Relaxed structures from a DFT study of these cases:
- an O vacancy with 2 N in place of 2 O beside it near the interface of amorphous HfO2 on amorphous In2O3
- an O vacancy near the interface of amorphous HfO2 on amorphous In2O3

They can include metastable forms and reference structures, such as a clean host or a free molecule. Learned potentials proposed many of the starting structures, and made any amorphous part.

A periodic cell (Hf40In52N2O155, charge -2), relaxed in HSE06:
249
Lattice="11 0 0 0 11 0 0 0 26.2338" pbc="T T T"
O 10.896 9.497 0.031
Hf 7.733 8.12 0.233
Hf 5.551 5.531 0.339
O 9.532 7.179 0.306
O 5.804 9.473 0.292
O 0.009 4.537 0.383
O 3.86 6.481 0.537
In 9.855 0.237 0.63
O 1.058 0.858 0.578
In 1.791 5.688 0.581
O 7.753 0.837 0.734
O 2.719 3.681 1
O 2.76 9.705 1.111
In 5.739 0.365 1.395
In 0.764 2.912 1.435
In 4.268 8.323 1.407
O 3.786 1.293 1.61
O 6.484 7.158 1.627
O 8.643 9.326 1.705
O 9.901 1.967 1.911
In 10.713 8.327 1.922
In 7.947 2.873 2.036
O 5.565 4.639 2.116
O 1.484 7.226 2.077
In 2.105 0.167 2.453
O 6.116 2.047 2.613
In 4.194 3.098 2.699
O 0.99 4.751 2.896
O 8.301 4.757 2.929
O 0.212 10.165 3.078
O 5.641 10.236 3.242
O 1.354 1.964 3.298
In 6.588 5.915 3.433
O 4.18 7.615 3.386
In 7.468 9.232 3.367
In 10.153 5.335 3.645
In 2.335 6.476 3.799
O 10.048 7.437 3.762
In 10.268 1.465 3.936
O 8.229 2.057 4.108
O 3.47 4.54 4.166
O 7.2 7.576 4.457
O 2.654 10.6 4.51
In 6.327 0.997 4.576
O 4.361 2.054 4.644
In 1.552 3.638 4.668
O 10.414 3.43 4.755
In 4.186 9.095 4.876
O 7.871 10.484 4.955
In 0.773 9.628 5.065
O 2.205 8.072 5.289
O 6.425 5.02 5.405
In 8.311 3.568 5.594
O 1.24 5.607 5.572
O 10.664 0.48 5.689
O 9.232 5.482 5.693
In 8.957 7.509 5.659
In 4.787 3.768 5.809
In 3.188 0.919 6.135
O 6.681 2.389 6.249
O 5.053 10.726 6.163
O 1.794 2.564 6.413
O 10.323 8.917 6.455
O 4.602 7.968 6.646
In 8.945 10.55 6.689
In 2.591 6.762 6.993
In 10.735 4.991 7.098
O 4.161 5.263 7.187
In 5.997 6.377 7.169
O 7.577 7.862 7.17
O 4.191 2.409 7.445
O 9.609 3.138 7.426
In 0.315 1.582 7.529
O 1.876 10.947 7.58
In 5.956 1.395 7.903
In 5.655 9.37 7.922
O 1.567 5.069 8.149
O 7.35 10.775 8.092
O 10.078 0.121 8.381
O 10.049 6.515 8.353
O 1.637 7.735 8.526
In 2.944 3.638 8.565
O 7.237 5.161 8.615
In 0.297 9.279 8.621
O 4.664 10.99 9.014
In 8.207 7.199 9.118
O 5.947 7.693 9.12
O 1.485 2.192 9.328
In 8.664 3.518 9.354
In 2.615 0.36 9.609
O 6.563 2.396 9.622
O 9.473 8.9 9.703
In 0.722 6.122 9.751
O 10.45 4.367 9.898
In 8.568 10.822 10.034
O 4.016 4.287 10.153
In 6.006 4.497 10.22
O 1.25 10.043 10.392
O 9.277 1.818 10.595
In 5.542 0.857 10.912
O 6.614 10.043 10.902
In 0.343 2.932 11.063
O 7.838 7.339 11.217
In 5.564 8.046 11.224
O 3.572 1.223 11.294
O 7.828 4.265 11.285
O 0.399 7.222 11.442
N 3.515 7.559 11.439
O 1.615 4.755 11.502
O 5.736 5.898 11.757
In 9.598 8.25 11.834
In 3.609 5.524 11.966
In 1.987 8.792 11.963
O 9.002 10.315 12.105
In 8.304 2.607 12.429
O 6.729 1.247 12.518
O 0.938 1.629 12.657
O 10.236 3.678 12.85
In 7.611 5.84 12.778
In 0.185 5.533 12.904
In 3.018 2.302 13.038
O 4.446 3.751 13.074
In 7.173 10.309 13.248
O 5.688 8.844 13.328
In 10.593 10.996 13.26
O 9.434 6.687 13.392
O 10.926 8.954 13.35
O 9.277 1.542 13.983
O 7.248 3.62 14.159
O 1.639 3.866 14.199
O 3.971 6.018 14.243
In 2.393 10.289 14.364
O 3.722 1.078 14.523
Hf 0.143 2.612 14.584
O 6.593 6.192 14.595
O 0.767 6.386 14.709
Hf 5.365 4.339 14.798
O 8.609 9.109 14.823
Hf 4.741 7.948 14.903
O 0.582 0.543 15.07
Hf 10.429 8.001 15.12
O 6.907 0.341 15.158
Hf 2.406 5.471 15.519
Hf 7.936 2.218 15.573
O 9.705 3.597 15.634
O 1.182 8.817 15.611
N 3.835 9.65 15.836
O 3.612 3.847 15.945
Hf 4.863 0.492 16.103
O 6.18 8.352 16.123
O 5.943 2.638 16.213
O 9.295 6.441 16.285
O 3.341 7.068 16.408
O 9.146 0.849 16.548
Hf 7.273 6.791 16.513
Hf 8.111 10.083 16.528
O 0.905 2.421 16.597
O 5.779 5.337 16.717
O 10.116 9.489 16.951
Hf 2.38 8.646 17.174
Hf 0.104 0.681 17.306
Hf 9.457 4.657 17.292
O 1.72 4.992 17.366
O 8.074 3.189 17.467
O 6.24 10.673 17.471
O 3.668 1.099 17.589
Hf 2.596 3.067 17.628
O 7.986 8.335 17.809
Hf 6.267 3.933 17.97
O 1.486 10.37 17.967
O 0.691 7.468 18.089
O 7.713 5.561 18.265
O 4.439 3.369 18.552
O 10.643 4.415 18.816
Hf 10.025 8.573 18.807
O 8.458 10.416 18.82
O 10.156 1.495 19.019
O 1.567 1.657 18.952
O 3.249 9.009 19.111
Hf 6.592 9.659 19.115
Hf 2.946 0.12 19.346
Hf 1.252 5.829 19.302
O 5.894 7.803 19.366
O 2.169 3.871 19.621
O 3.189 6.207 19.622
O 9.098 7.166 19.931
O 4.991 10.687 19.935
Hf 0.297 2.888 20.101
O 6.16 4.439 20.081
Hf 7.185 6.374 20.213
O 10.495 9.869 20.279
Hf 8.998 0.562 20.413
Hf 4.115 3.65 20.506
Hf 4.046 7.67 20.463
O 7.244 1.77 20.627
O 0.525 7.424 20.616
O 3.709 1.677 20.799
O 7.206 10.207 21.076
O 0.326 4.897 21.177
O 1.964 10.715 21.214
O 9.651 2.428 21.326
O 8.455 5.106 21.313
Hf 5.659 0.749 21.531
O 5.503 6.653 21.502
Hf 0.87 9.073 21.731
Hf 7.452 3.471 21.836
Hf 9.945 6.503 21.821
O 1.14 2.445 21.99
O 3.229 4.674 21.991
O 7.828 7.557 22.025
O 2.816 8.056 22.027
O 5.402 2.832 22.158
O 9.352 0.085 22.387
O 10.037 8.484 22.653
Hf 2.522 1.051 22.802
O 4.298 10.922 22.752
Hf 8.072 9.527 22.882
Hf 1.351 4.43 22.985
O 6.475 4.771 23.207
O 0.715 6.456 23.163
Hf 10.275 1.747 23.262
Hf 6.467 6.798 23.366
O 6.818 0.289 23.547
O 8.249 2.743 23.503
Hf 4.457 4.374 23.624
O 6.175 8.822 23.653
O 0.867 0.567 23.815
O 3.042 2.791 23.832
O 1.165 9.009 23.831
O 9.306 6.231 23.932
O 10.799 3.612 23.98
O 4.562 6.42 23.976
Hf 2.624 7.29 23.994
O 2.515 5.206 24.488
Hf 5.047 10.292 24.555
Hf 10.482 7.844 24.696
O 8.595 8.979 24.809
O 3.174 0.431 24.888
O 3.517 8.914 24.914
O 9.41 1.097 25.017
Hf 7.479 1.722 25.092
In 9.444 4.654 25.284
O 6.892 6.555 25.413
O 4.99 3.901 25.535
Hf 1.787 10.108 25.534
O 5.515 1.128 25.595
O 1.273 7.319 25.595
In 3.572 2.247 25.889
O 7.903 3.536 26.172

A periodic cell (Hf40In52O158), relaxed in r2SCAN:
250
Lattice="11 0 0 0 11 0 0 0 26.2338" pbc="T T T"
O 7.743 3.653 0.001
O 10.76 9.352 0.147
O 9.295 6.959 0.244
Hf 7.629 8.117 0.296
O 5.757 9.493 0.261
O 0.889 0.712 0.376
Hf 5.573 5.383 0.383
O 3.836 6.342 0.444
In 9.613 0.118 0.545
O 7.6 0.919 0.68
O 2.496 3.51 0.705
O 10.82 4.535 0.945
In 1.825 5.572 0.861
In 4.285 8.255 1.211
O 2.617 9.553 1.206
In 0.655 2.625 1.278
In 5.716 0.352 1.49
O 3.753 1.256 1.575
O 6.41 7.073 1.593
O 8.586 9.352 1.678
O 9.8 1.76 1.884
In 7.927 2.882 2.107
In 10.667 8.497 2.139
O 5.459 4.586 2.193
O 0.871 6.83 2.352
In 2.181 0.081 2.557
In 3.91 3.159 2.641
O 6.051 2.045 2.772
O 8.358 4.848 2.787
O 2.48 4.8 2.968
O 1.39 1.913 3.129
In 10.355 5.421 3.119
O 3.945 7.861 3.186
O 0.431 10.054 3.328
O 5.923 10.203 3.266
In 6.661 5.905 3.407
In 7.758 9.002 3.598
O 9.447 7.55 3.688
In 10.396 1.521 3.961
In 2.413 6.756 4.058
O 8.397 2.215 4.158
O 10.709 3.638 4.199
In 6.649 0.969 4.532
O 6.575 7.636 4.507
O 3.025 10.739 4.453
O 3.656 2.841 4.71
In 4.571 9.16 4.729
In 1.717 3.969 4.847
O 8.204 10.531 4.876
O 0.612 6.024 4.959
O 6.646 5.081 5.355
In 1.263 9.932 5.454
O 3.283 5.508 5.615
O 2.53 8.24 5.613
O 10.745 0.511 5.703
In 8.386 3.653 5.708
In 10.022 7.204 5.73
O 5.278 0.08 5.989
In 3.433 1.172 6.025
O 6.532 2.588 5.996
In 4.843 4.152 6.087
O 9.399 5.335 6.331
O 5.072 8.192 6.507
O 10.852 8.901 6.618
In 6.626 6.788 6.68
In 9.008 10.178 6.725
O 1.304 3.183 6.789
O 8.393 7.969 6.918
O 2.035 0.129 7.202
In 3.355 7.018 7.347
O 4.123 2.649 7.422
O 9.469 2.792 7.402
In 0.014 4.745 7.497
In 6.107 1.435 7.619
In 0.238 1.474 7.556
O 5.052 5.573 7.731
O 7.38 10.731 8.006
In 5.479 9.513 8.107
O 2.037 5.388 8.292
O 10.123 10.878 8.418
O 7.739 5.232 8.521
O 10.699 6.813 8.624
O 3.538 8.785 8.666
O 4.72 0.377 8.818
In 0.147 8.949 8.752
In 2.767 3.429 8.887
O 6.475 7.824 8.851
In 8.548 7.121 9.032
O 6.744 2.511 9.248
In 8.665 3.42 9.304
O 1.454 1.771 9.361
In 2.74 10.822 9.352
O 10.633 4.171 9.566
In 5.96 4.798 9.559
O 9.433 8.857 9.96
In 8.505 10.774 9.991
In 0.979 5.833 10.143
O 4.407 3.551 10.237
O 1.344 9.585 10.279
In 5.374 1.493 10.593
O 9.285 1.717 10.627
O 6.514 10.195 10.702
O 2.736 6.768 10.867
In 5.977 8.094 10.879
In 0.312 2.608 11.045
O 1.897 4.06 11.054
O 7.88 7.129 11.083
O 3.546 0.71 11.213
O 7.602 4.187 11.17
O 5.446 6.04 11.233
O 0.16 6.846 11.822
In 3.622 5.094 11.851
In 1.9 8.322 11.916
In 9.462 8.127 12.055
O 6.51 1.411 12.324
O 8.777 10.118 12.299
In 8.234 2.606 12.37
In 7.272 5.727 12.562
O 10.158 3.578 12.674
O 0.985 1.592 12.845
In 3.055 1.854 12.828
In 6.766 10.452 12.937
O 5.915 8.559 12.958
O 4.28 3.481 13.148
O 0.562 9.32 13.192
In 10.632 5.455 13.389
O 3.271 8.795 13.437
O 8.93 6.623 13.484
O 3.339 6.082 13.765
In 10.151 10.668 13.781
O 9.237 1.53 13.97
O 7.176 3.519 14.15
O 5.858 5.912 14.086
O 1.225 4.139 14.251
Hf 4.693 7.646 14.41
O 3.65 0.71 14.451
Hf 0.125 2.513 14.572
In 2.135 10.082 14.613
Hf 5.27 4.095 14.795
O 6.94 0.244 15.039
O 0.389 6.467 15.058
O 9.211 9.246 15.056
O 0.563 0.42 15.256
Hf 2.225 5.591 15.387
Hf 7.896 2.163 15.532
O 9.607 3.521 15.587
O 6.213 8.162 15.712
O 3.451 3.937 15.87
O 1.273 8.659 16.025
Hf 4.879 0.511 16.058
O 3.533 7.054 16.149
Hf 10.353 7.872 16.09
O 3.856 9.695 16.089
O 5.817 2.471 16.153
O 8.89 6.169 16.211
O 9.179 0.882 16.563
O 0.901 2.464 16.557
O 5.856 5.181 16.628
Hf 8.198 10.154 16.619
Hf 7.071 6.916 16.901
Hf 9.274 4.554 17.273
Hf 2.79 8.546 17.32
Hf 0.232 0.642 17.435
O 3.608 1.197 17.424
O 1.7 5.181 17.367
O 8.534 8.258 17.414
O 10.302 9.806 17.395
O 6.238 10.572 17.38
O 7.921 3.059 17.46
Hf 2.491 3.255 17.554
Hf 6.205 3.906 18.05
O 10.947 7.199 18.014
O 1.737 10.278 18.076
O 7.644 5.404 18.461
O 4.328 3.357 18.559
O 6.315 7.712 18.714
O 10.566 4.382 18.755
O 1.535 1.731 18.945
O 8.22 10.278 18.92
O 10.099 1.514 19.036
O 4.058 9.324 18.951
Hf 9.928 8.684 19.11
Hf 3.061 0.322 19.245
O 2.644 7.157 19.171
Hf 6.205 9.745 19.167
Hf 0.99 5.932 19.252
O 2.094 4.077 19.593
O 5.093 0.333 19.814
O 8.778 7.385 20.05
Hf 0.206 2.963 20.087
O 5.904 4.554 20.143
Hf 6.951 6.49 20.262
Hf 8.859 0.623 20.375
Hf 3.971 3.639 20.518
O 10.413 10.139 20.471
O 7.179 1.889 20.626
O 0.252 7.66 20.587
Hf 3.505 8.2 20.614
O 3.372 1.743 20.917
O 2.314 10.169 20.902
O 0.182 5.036 21.139
O 5.218 7.369 21.13
O 6.946 10.188 21.138
O 8.368 5.179 21.226
O 9.555 2.53 21.311
Hf 5.674 0.843 21.661
Hf 7.356 3.591 21.796
O 3.089 4.754 21.913
Hf 9.743 6.597 21.862
O 1.003 2.588 22.012
Hf 0.692 9.319 21.956
O 7.634 7.551 22.138
O 5.286 2.856 22.18
O 2.412 7.987 22.231
O 9.021 0.237 22.386
Hf 2.47 1.093 22.699
O 9.856 8.565 22.744
O 4.207 10.904 22.698
O 6.231 4.999 22.896
Hf 7.924 9.582 22.934
O 0.643 0.281 22.964
Hf 1.162 4.5 22.983
Hf 10.124 1.818 23.181
O 0.508 6.467 23.255
O 8.092 2.864 23.488
Hf 6.235 6.931 23.453
O 6.685 0.369 23.586
Hf 4.297 4.423 23.566
O 6.023 8.933 23.67
O 2.981 2.735 23.755
O 4.331 6.498 23.771
O 9.157 6.203 23.94
O 0.988 8.967 24.068
O 10.72 3.617 24.152
Hf 2.427 7.232 24.156
O 2.421 5.141 24.43
Hf 4.875 10.313 24.572
O 2.886 0.355 24.765
Hf 10.328 7.775 24.78
O 8.464 9.01 24.879
O 9.28 1.137 24.956
Hf 7.333 1.82 25.079
O 3.447 8.841 25.063
O 4.982 3.877 25.413
O 6.683 6.604 25.374
In 9.396 4.811 25.543
O 5.359 1.109 25.578
Hf 1.68 10 25.728
In 3.514 2.159 25.782
O 1.119 7.108 25.767
